Relaxed surfaces of SbNi6W (P21/m)

Miller indices refer to the conventional cell with roughly a = 4.5 Å, b = 5.2 Å, c = 8.5 Å, beta = 90.3°. A slab's termination, or an adsorbate's site, needn't be the most stable one. Unless it was free, the lattice is the bulk crystal's, which may come from another functional.

A (001) slab (24 Ni, 4 Sb and 4 W atoms), relaxed in r2SCAN:
32
Lattice="4.445 0 0 0 5.1248 0 0 0 29.5807" pbc="T T F"
Sb 1.469 1.281 7.215
Ni 3.683 2.619 7.527
Ni 1.482 3.844 7.522
Ni 3.683 5.068 7.527
Ni 2.945 1.281 9.543
W 2.927 3.844 9.516
Ni 0.721 0.006 9.566
Ni 0.721 2.556 9.566
Ni 3.697 0.016 11.563
W 1.486 1.281 11.577
Ni 3.697 2.547 11.563
Ni 1.435 3.844 11.599
Ni 2.964 1.281 13.648
Ni 0.717 0.027 13.661
Ni 0.717 2.535 13.661
Sb 2.957 3.844 13.733
Sb 1.438 1.281 15.848
Ni 3.678 2.59 15.919
Ni 1.43 3.844 15.932
Ni 3.678 5.097 15.919
Ni 2.96 1.281 17.981
Ni 0.697 2.578 18.018
W 2.908 3.844 18.004
Ni 0.697 5.109 18.018
Ni 3.674 2.568 20.015
Ni 1.45 3.844 20.037
Ni 3.674 5.119 20.015
W 1.468 1.281 20.065
Ni 0.711 0.057 22.053
Ni 2.913 1.281 22.058
Ni 0.711 2.506 22.053
Sb 2.926 3.844 22.365

A (001) slab with H added as an adsorbate (1 H, 48 Ni, 8 Sb and 8 W atoms), relaxed in r2SCAN with the first 32 atoms held:
65
Lattice="4.445 5.1248 0 -4.445 5.1248 0 0 0 29.5807" pbc="T T F"
Sb -2.976 6.406 5.965
Sb 1.469 6.406 5.965
Ni -0.762 2.619 6.277
Ni -2.963 3.844 6.272
Ni 1.482 3.844 6.272
Ni -0.762 5.068 6.277
Ni 3.683 5.068 6.277
Ni -0.762 7.744 6.277
Ni 0.721 2.556 8.316
W -1.518 3.844 8.266
W 2.927 3.844 8.266
Ni -3.724 5.131 8.316
Ni 0.721 5.131 8.316
Ni -1.5 6.406 8.293
Ni 2.945 6.406 8.293
Ni 0.721 7.681 8.316
Ni -0.748 2.547 10.313
Ni -3.01 3.844 10.349
Ni 1.435 3.844 10.349
Ni -0.748 5.141 10.313
Ni 3.697 5.141 10.313
W -2.959 6.406 10.327
W 1.486 6.406 10.327
Ni -0.748 7.671 10.313
Ni 0.717 2.535 12.411
Ni -3.728 5.152 12.411
Ni 0.717 5.152 12.411
Ni -1.481 6.406 12.398
Ni 2.964 6.406 12.398
Ni 0.717 7.66 12.411
Sb -1.488 3.844 12.483
Sb 2.957 3.844 12.483
Sb -3.007 6.406 14.594
Sb 1.437 6.406 14.599
Ni -0.768 2.59 14.669
Ni -3.015 3.844 14.682
Ni 1.43 3.843 14.682
Ni -0.767 5.098 14.672
Ni 3.677 5.097 14.669
Ni -0.767 7.714 14.672
Ni -1.49 6.406 16.73
Ni 2.953 6.406 16.725
Ni 0.696 2.578 16.764
W -1.54 3.845 16.754
W 2.905 3.842 16.754
Ni -3.749 5.109 16.764
Ni 0.693 5.108 16.773
Ni 0.693 7.704 16.773
Ni -0.766 2.567 18.76
Ni -2.995 3.848 18.795
Ni 1.45 3.839 18.795
Ni -0.777 5.126 18.777
Ni 3.679 5.119 18.76
W -2.98 6.406 18.795
W 1.467 6.406 18.82
Ni -0.777 7.686 18.777
Ni 0.716 2.509 20.821
Ni -3.729 5.177 20.821
Ni 0.696 5.185 20.81
Ni 2.898 6.406 20.799
Ni 0.696 7.626 20.81
Ni -1.568 6.405 20.855
Sb -1.508 3.813 21.085
Sb 2.937 3.874 21.084
H -3.068 6.406 21.739

A (001) slab with H added as an adsorbate (1 H, 48 Ni, 8 Sb and 8 W atoms), relaxed in r2SCAN with the first 32 atoms held:
65
Lattice="4.445 5.1248 0 -4.445 5.1248 0 0 0 29.5807" pbc="T T F"
Sb -2.976 6.406 5.965
Sb 1.469 6.406 5.965
Ni -0.762 2.619 6.277
Ni -2.963 3.844 6.272
Ni 1.482 3.844 6.272
Ni -0.762 5.068 6.277
Ni 3.683 5.068 6.277
Ni -0.762 7.744 6.277
Ni 0.721 2.556 8.316
W -1.518 3.844 8.266
W 2.927 3.844 8.266
Ni -3.724 5.131 8.316
Ni 0.721 5.131 8.316
Ni -1.5 6.406 8.293
Ni 2.945 6.406 8.293
Ni 0.721 7.681 8.316
Ni -0.748 2.547 10.313
Ni -3.01 3.844 10.349
Ni 1.435 3.844 10.349
Ni -0.748 5.141 10.313
Ni 3.697 5.141 10.313
W -2.959 6.406 10.327
W 1.486 6.406 10.327
Ni -0.748 7.671 10.313
Ni 0.717 2.535 12.411
Ni -3.728 5.152 12.411
Ni 0.717 5.152 12.411
Ni -1.481 6.406 12.398
Ni 2.964 6.406 12.398
Ni 0.717 7.66 12.411
Sb -1.488 3.844 12.483
Sb 2.957 3.844 12.483
Sb -3.008 6.406 14.595
Sb 1.437 6.406 14.599
Ni -0.768 2.591 14.669
Ni -3.018 3.845 14.681
Ni 1.427 3.843 14.681
Ni -0.767 5.099 14.671
Ni 3.677 5.097 14.669
Ni -0.767 7.714 14.671
Ni -1.494 6.406 16.73
Ni 2.952 6.406 16.725
Ni 0.694 2.577 16.767
W -1.542 3.844 16.751
W 2.903 3.844 16.751
Ni -3.751 5.111 16.767
Ni 0.695 5.108 16.772
Ni 0.695 7.705 16.772
Ni -0.779 2.567 18.759
Ni 1.441 3.832 18.8
Ni -3.004 3.857 18.799
Ni -0.77 5.121 18.761
Ni 3.666 5.121 18.759
W -2.98 6.406 18.809
W 1.475 6.406 18.827
Ni -0.77 7.692 18.761
Ni 0.696 2.525 20.824
Ni -3.749 5.163 20.824
Ni 0.709 5.185 20.807
Ni -1.521 6.407 20.79
Ni 0.709 7.628 20.807
Ni 2.914 6.407 20.865
Sb 2.912 3.833 21.091
Sb -1.533 3.855 21.091
H 0.129 1.282 21.712

A (001) slab with Cl added as an adsorbate (1 Cl, 48 Ni, 8 Sb and 8 W atoms), relaxed in r2SCAN with the first 32 atoms held:
65
Lattice="4.445 5.1248 0 -4.445 5.1248 0 0 0 29.5807" pbc="T T F"
Sb -2.976 6.406 5.965
Sb 1.469 6.406 5.965
Ni -0.762 2.619 6.277
Ni -2.963 3.844 6.272
Ni 1.482 3.844 6.272
Ni -0.762 5.068 6.277
Ni 3.683 5.068 6.277
Ni -0.762 7.744 6.277
Ni 0.721 2.556 8.316
W -1.518 3.844 8.266
W 2.927 3.844 8.266
Ni -3.724 5.131 8.316
Ni 0.721 5.131 8.316
Ni -1.5 6.406 8.293
Ni 2.945 6.406 8.293
Ni 0.721 7.681 8.316
Ni -0.748 2.547 10.313
Ni -3.01 3.844 10.349
Ni 1.435 3.844 10.349
Ni -0.748 5.141 10.313
Ni 3.697 5.141 10.313
W -2.959 6.406 10.327
W 1.486 6.406 10.327
Ni -0.748 7.671 10.313
Ni 0.717 2.535 12.411
Ni -3.728 5.152 12.411
Ni 0.717 5.152 12.411
Ni -1.481 6.406 12.398
Ni 2.964 6.406 12.398
Ni 0.717 7.66 12.411
Sb -1.488 3.844 12.483
Sb 2.957 3.844 12.483
Sb -3.008 6.406 14.589
Sb 1.437 6.406 14.601
Ni -0.768 2.591 14.67
Ni -3.015 3.843 14.686
Ni 1.43 3.844 14.686
Ni -0.768 5.097 14.673
Ni 3.677 5.096 14.67
Ni -0.768 7.715 14.673
Ni -1.494 6.406 16.724
Ni 2.954 6.406 16.723
Ni 0.698 2.576 16.763
W -1.542 3.842 16.758
W 2.903 3.845 16.758
Ni -3.747 5.111 16.763
Ni 0.688 5.106 16.78
Ni 0.688 7.706 16.78
Ni -0.748 2.568 18.766
Ni 1.447 3.828 18.803
Ni -2.998 3.859 18.803
Ni -0.775 5.139 18.784
Ni 3.697 5.119 18.766
W -2.97 6.406 18.791
W 1.48 6.406 18.805
Ni -0.775 7.673 18.784
Ni 0.729 2.509 20.837
Ni -3.716 5.178 20.837
Ni 0.717 5.185 20.806
Ni 2.893 6.406 20.778
Ni 0.717 7.627 20.806
Ni -1.52 6.406 20.89
Sb -1.487 3.799 21.032
Sb 2.958 3.888 21.032
Cl -3.126 6.406 22.683
